Relaxed crystal structures

Li2MgSnTe4 (I-42m), relaxed in r2SCAN+rVV10:
{"group": "I-42m", "cell": {"a": 6.328, "c": 12.861}, "sites": [["Li", "4d", 0, 0.5, 0.25], ["Mg", "2a", 0, 0, 0], ["Sn", "2b", 0, 0, 0.5], ["Te", "8i", 0.2527, 0.2527, 0.1296]]}

Na2MgSnTe4 (I-4), relaxed in r2SCAN+rVV10:
{"group": "I-4", "cell": {"a": 7.421, "c": 10.47}, "sites": [["Na", "2a", 0, 0, 0], ["Na", "2c", 0, 0.5, 0.25], ["Mg", "2d", 0, 0.5, 0.75], ["Sn", "2b", 0, 0, 0.5], ["Te", "8g", 0.2889, 0.2606, 0.1349]]}

Li2CaSiTe4 (I-42m), relaxed in r2SCAN:
{"group": "I-42m", "cell": {"a": 7.514, "c": 8.251}, "sites": [["Li", "4d", 0, 0.5, 0.25], ["Ca", "2a", 0, 0, 0], ["Si", "2b", 0, 0, 0.5], ["Te", "8i", 0.1944, 0.1944, 0.3266]]}

Na2MgSnTe4 (Pmn21), relaxed in r2SCAN+rVV10:
{"group": "Pmn2_1", "cell": {"a": 8.956, "b": 8.816, "c": 7.59}, "sites": [["Na", "4b", 0.2409, 0.3382, 0.978], ["Mg", "2a", 0, 0.1411, 0.4748], ["Sn", "2a", 0, 0.8408, -0.014], ["Te", "4b", 0.2491, 0.3219, 0.3828], ["Te", "2a", 0, 0.1252, 0.8424], ["Te", "2a", 0, 0.8486, 0.3478]]}

Li2MgSnTe4 (Pmn21), relaxed in r2SCAN+rVV10:
{"group": "Pmn2_1", "cell": {"a": 8.942, "b": 7.919, "c": 7.364}, "sites": [["Li", "4b", 0.2456, 0.3292, 0], ["Mg", "2a", 0, 0.1539, 0.4934], ["Sn", "2a", 0, 0.8342, 0.0013], ["Te", "4b", 0.2521, 0.3389, 0.3748], ["Te", "2a", 0, 0.1608, 0.8743], ["Te", "2a", 0, 0.8206, 0.3764]]}
